Relaxed surfaces of LaScCCl2 (P21/m)

Miller indices refer to the conventional cell with roughly a = 6.4 Å, b = 3.7 Å, c = 9.3 Å, beta = 90.5°. A slab's termination, or an adsorbate's site, needn't be the most stable one. Unless it was free, the lattice is the bulk crystal's, which may come from another functional.

A (001) slab (4 C, 8 Cl, 4 La and 4 Sc atoms), relaxed in r2SCAN:
20
Lattice="3.7213 0 0 0 6.5855 0 0 0 31.0867" pbc="T T F"
Cl 0.93 0.855 7.825
Cl 2.791 3.6 7.975
La 2.791 5.978 9.447
Sc 0.93 2.792 9.734
C 0.93 4.769 10.863
C 2.791 1.818 10.999
Sc 2.791 3.797 12.124
La 0.93 0.617 12.421
Cl 0.93 2.997 13.88
Cl 2.791 5.73 14.038
Cl 0.93 0.699 17.048
Cl 2.791 3.432 17.207
La 2.791 5.812 18.666
Sc 0.93 2.632 18.962
C 0.93 4.611 20.088
C 2.791 1.66 20.224
Sc 2.791 3.636 21.353
La 0.93 0.451 21.639
Cl 0.93 2.829 23.112
Cl 2.791 5.574 23.262
